Relaxed surfaces of Br7Cs6 (P2/m)

Miller indices refer to the conventional cell with roughly a = 6.0 Å, b = 4.2 Å, c = 40.5 Å, beta = 90.9°. A slab's termination, or an adsorbate's site, needn't be the most stable one. Unless it was free, the lattice is the bulk crystal's, which may come from another functional.

A (11-3) slab (56 Br and 48 Cs atoms), relaxed in r2SCAN+rVV10 with the first 44 atoms held:
104
Lattice="7.3617 0 0 -1.0743 41.3697 0 0 0 30.6697" pbc="T T F"
Br 5.466 9.75 12.623
Cs 1.786 9.806 12.61
Cs 1.713 31.508 12.705
Br 5.394 31.516 12.703
Br 4.141 4.171 13.005
Br 2.964 22.315 13.151
Cs 6.645 22.317 13.151
Br 0.535 13.131 13.594
Cs 4.215 13.11 13.6
Br 0.462 34.842 13.688
Cs 4.143 34.863 13.682
Cs 1.713 25.656 14.131
Br 5.394 25.657 14.131
Br 5.291 2.432 14.277
Br 2.964 16.457 14.578
Cs 6.645 16.465 14.577
Cs -0.789 38.166 14.671
Br 2.893 38.223 14.659
Cs 4.211 7.176 15.042
Br 0.48 7.338 14.966
Br 0.462 28.996 15.112
Cs 4.143 28.999 15.111
Cs 2.72 0.252 15.627
Cs 1.714 19.8 15.558
Br 5.394 19.803 15.558
Br 6.451 0.09 15.704
Br 2.964 10.575 16.011
Cs 6.646 10.632 15.998
Cs -0.789 32.334 16.093
Br 2.892 32.342 16.091
Br 1.64 4.996 16.392
Br 0.463 23.141 16.539
Cs 4.143 23.142 16.538
Cs 1.714 13.935 16.987
Br 5.394 13.956 16.982
Cs 1.641 35.689 17.07
Br 5.322 35.668 17.075
Br 2.892 26.483 17.519
Cs 6.573 26.481 17.519
Br 2.79 3.258 17.665
Br 0.463 17.282 17.966
Cs 4.144 17.29 17.964
Br 0.391 39.049 18.046
Cs 4.071 38.992 18.059
Br 5.396 5.685 8.214
Cs 1.763 5.577 8.289
Br 4.98 27.398 8.333
Cs 1.273 27.418 8.36
Br 0.575 8.908 9.26
Cs 4.257 8.978 9.262
Br 0.361 30.709 9.334
Cs 4.044 30.692 9.358
Br 6.723 3.315 9.612
Cs 1.48 21.509 9.809
Br 5.182 21.495 9.775
Br 3.021 12.298 10.22
Cs 6.704 12.267 10.262
Cs -0.761 34.037 10.345
Br 2.923 34.038 10.321
Br 0.586 24.839 10.711
Cs 4.291 24.837 10.721
Br 0.66 1.583 10.78
Cs 1.842 15.608 11.24
Br 5.521 15.603 11.21
Cs 1.804 37.36 11.302
Br 5.475 37.392 11.308
Cs 6.683 6.346 11.644
Br 2.952 6.504 11.571
Br 2.842 28.186 11.731
Cs 6.523 28.192 11.739
Br 0.714 18.962 12.141
Cs 4.422 18.963 12.148
Br 0.848 40.72 12.241
Cs 4.504 40.8 12.198
Br 5.009 8.078 18.429
Cs 1.353 7.998 18.471
Cs 1.434 29.835 18.522
Br 5.142 29.836 18.528
Br 3.015 20.612 18.938
Cs 6.695 20.606 18.931
Cs 0.248 1.082 19.026
Br 3.979 0.924 19.098
Br 0.381 11.406 19.362
Cs 4.053 11.438 19.368
Cs 4.015 33.19 19.43
Br 0.336 33.195 19.46
Br 6.271 5.846 19.89
Cs 1.566 23.961 19.949
Br 5.271 23.959 19.959
Br 2.934 14.761 20.349
Cs 6.617 14.761 20.325
Cs -0.847 36.531 20.408
Br 2.836 36.5 20.449
Br 0.675 27.304 20.895
Cs 4.377 27.29 20.861
Br 0.208 4.113 21.057
Cs 1.812 18.106 21.311
Br 5.496 18.089 21.335
Cs 1.6 39.82 21.407
Br 5.282 39.89 21.409
Br 0.877 21.4 22.337
Cs 4.584 21.381 22.31
Cs 5.168 1.851 22.38
Br 1.535 1.744 22.456

A (213) slab (70 Br and 60 Cs atoms), relaxed in r2SCAN+rVV10 with the first 52 atoms held:
130
Lattice="10.4616 0 0 -0.5539 41.0421 0 0 0 27.9626" pbc="T T F"
Cs 9.327 4.45 11.809
Br 5.859 10.699 11.851
Cs 2.389 16.837 11.865
Br 9.38 22.99 11.883
Cs 5.91 29.136 11.899
Br 2.44 35.32 11.924
Br 6.892 40.943 11.946
Cs 4.1 7.516 12.447
Br 0.629 13.635 12.457
Cs 7.62 19.791 12.475
Br 4.149 25.939 12.492
Cs 0.679 32.101 12.512
Br 7.708 38.147 12.564
Br 2.3 4.384 12.996
Cs 9.33 10.429 13.048
Br 5.859 16.592 13.068
Cs 2.389 22.74 13.084
Br 9.38 28.896 13.103
Cs 5.909 35.015 13.113
Br 3.116 1.588 13.614
Br 7.569 7.211 13.635
Cs 4.099 13.395 13.66
Br 0.629 19.541 13.676
Cs 7.62 25.694 13.694
Br 4.149 31.832 13.709
Cs 0.682 38.081 13.751
Cs 5.806 3.954 14.212
Br 2.339 10.202 14.254
Cs 9.33 16.341 14.268
Br 5.859 22.494 14.286
Cs 2.389 28.639 14.302
Br 9.38 34.824 14.327
Br 3.372 40.446 14.349
Cs 0.579 7.019 14.85
Br 7.569 13.139 14.86
Cs 4.099 19.294 14.878
Br 0.628 25.442 14.895
Cs 7.62 31.605 14.915
Br 4.187 37.65 14.967
Br 9.241 3.888 15.399
Cs 5.809 9.933 15.451
Br 2.339 16.096 15.471
Cs 9.33 22.244 15.487
Br 5.859 28.399 15.506
Cs 2.388 34.519 15.516
Br 10.057 1.092 16.017
Br 4.048 6.715 16.038
Cs 0.578 12.899 16.063
Br 7.569 19.045 16.079
Cs 4.099 25.197 16.097
Br 0.628 31.336 16.112
Cs 7.622 37.584 16.154
Br 9.576 5.361 8.188
Br 2.427 17.552 8.317
Cs 5.911 11.414 8.356
Cs 9.41 23.673 8.4
Br 5.949 29.845 8.351
Cs 2.622 35.85 8.366
Br 10.416 2.855 8.724
Br 4.284 8.436 8.852
Cs 0.759 14.598 8.885
Br 7.712 20.712 8.875
Cs 4.276 26.893 8.916
Br 0.817 32.943 8.908
Cs 8.103 39.254 9.132
Br 0.825 0.596 9.31
Cs 2.554 5.339 9.299
Br 9.286 11.466 9.304
Cs 5.779 17.688 9.315
Br 2.33 23.773 9.332
Cs 9.306 29.959 9.35
Br 5.966 36.195 9.38
Br 4.187 14.037 9.94
Cs 0.724 20.137 9.947
Cs 7.74 7.905 9.963
Br 7.706 26.325 9.973
Cs 4.247 32.402 10.012
Br 0.863 38.336 9.965
Cs 2.24 10.81 10.644
Br 9.247 17.001 10.644
Br 5.869 4.86 10.651
Cs 5.744 23.118 10.683
Br 2.311 29.29 10.69
Cs 9.319 35.355 10.703
Br 6.647 2.121 11.221
Br 0.621 7.709 11.328
Cs 7.581 13.904 11.403
Br 4.099 20.041 11.388
Cs 0.636 26.199 11.434
Br 7.623 32.312 11.424
Cs 4.19 38.548 11.461
Cs 2.298 3.486 16.502
Br 9.327 9.722 16.538
Cs 5.852 15.836 16.529
Br 2.389 21.993 16.575
Cs 9.368 28.131 16.56
Br 5.867 34.325 16.634
Br -0.159 39.913 16.742
Cs 7.631 6.68 17.259
Br 4.177 12.745 17.272
Cs 0.744 18.916 17.28
Br 7.703 25.034 17.319
Cs 4.248 31.225 17.319
Br 0.619 37.174 17.312
Br 5.625 3.699 17.998
Cs 2.241 9.632 17.951
Br 9.244 15.71 17.99
Cs 5.764 21.898 18.015
Br 2.301 27.997 18.023
Cs 9.209 34.13 18
Br 0.522 5.839 18.583
Cs 7.643 12.076 18.613
Br 4.158 18.262 18.631
Cs 0.709 24.347 18.648
Br 6.216 0.397 18.653
Br 7.663 30.569 18.658
Cs 3.934 36.696 18.663
Cs 8.847 2.781 18.83
Cs 2.211 15.142 19.046
Br 5.671 9.092 19.055
Br 9.238 21.323 19.087
Cs 5.728 27.437 19.077
Br 2.204 33.599 19.111
Br 6.533 39.18 19.239
Cs 3.866 6.185 19.597
Br 0.539 12.189 19.611
Cs 7.539 18.362 19.562
Br 4.061 24.483 19.646
Cs 0.577 30.621 19.607
Br 7.373 36.674 19.774

A (110) slab (42 Br and 36 Cs atoms), relaxed in r2SCAN+rVV10 with the first 34 atoms held:
78
Lattice="7.3617 0 0 -0.9307 40.1995 0 0 0 28.4325" pbc="T T F"
Br 0.749 30.62 11.776
Cs 4.43 30.642 11.777
Br 0.804 36.571 11.914
Cs 4.434 36.747 11.881
Br 3.125 3.571 13.032
Cs 6.857 3.394 13.065
Br 3.18 9.521 13.17
Cs 6.861 9.5 13.17
Br 3.18 15.538 13.27
Cs 6.861 15.535 13.27
Br 3.18 21.564 13.37
Cs 6.86 21.562 13.37
Cs -0.501 27.585 13.47
Br 3.179 27.593 13.47
Cs -0.502 33.588 13.569
Br 3.18 33.646 13.571
Br 4.285 0.944 13.82
Br 4.504 39.14 14.612
Br 5.609 6.438 14.862
Cs 1.93 6.496 14.864
Cs 1.929 12.499 14.963
Br 5.61 12.491 14.963
Cs 1.929 18.522 15.063
Br 5.61 18.52 15.063
Cs 1.929 24.548 15.163
Br 5.609 24.545 15.163
Cs 1.928 30.584 15.263
Br 5.609 30.562 15.263
Br 5.664 36.513 15.401
Cs 1.932 36.689 15.367
Br 0.624 3.513 16.518
Cs 4.355 3.337 16.552
Cs 4.359 9.442 16.656
Br 0.678 9.464 16.656
Br 2.759 24.621 8.195
Cs 6.413 24.62 8.226
Br 2.832 30.713 8.27
Cs 6.478 30.747 8.304
Br 5.539 3.64 9.548
Cs 1.903 3.45 9.631
Cs 1.82 21.638 9.92
Br 5.501 21.619 9.896
Br 5.724 27.66 9.94
Cs 2.063 27.653 9.951
Cs 1.925 33.63 10.091
Br 5.588 33.687 10.11
Br 6.754 0.977 10.32
Br -0.364 39.139 11.034
Br 0.766 6.446 11.388
Cs 4.446 6.527 11.418
Br 0.34 12.544 11.481
Cs 3.996 12.562 11.507
Br 0.706 18.586 11.594
Cs 4.39 18.618 11.62
Br 0.626 24.6 11.695
Cs 4.306 24.604 11.695
Br 0.801 15.484 16.737
Cs 4.483 15.48 16.738
Br 0.721 21.497 16.839
Cs 4.399 21.466 16.813
Cs 4.793 27.522 16.926
Br 1.087 27.54 16.952
Br 0.662 33.637 17.044
Cs 4.343 33.557 17.015
Br 1.791 0.944 17.398
Br 2.035 39.106 18.113
Br 3.201 6.397 18.322
Cs 6.864 6.453 18.342
Br 3.065 12.424 18.493
Cs 6.726 12.431 18.482
Cs -0.393 18.445 18.512
Br 3.288 18.465 18.537
Cs -0.475 36.633 18.801
Br 3.25 36.443 18.884
Cs 2.311 9.337 20.129
Br 5.957 9.371 20.162
Cs 2.376 15.464 20.207
Br 6.031 15.463 20.238
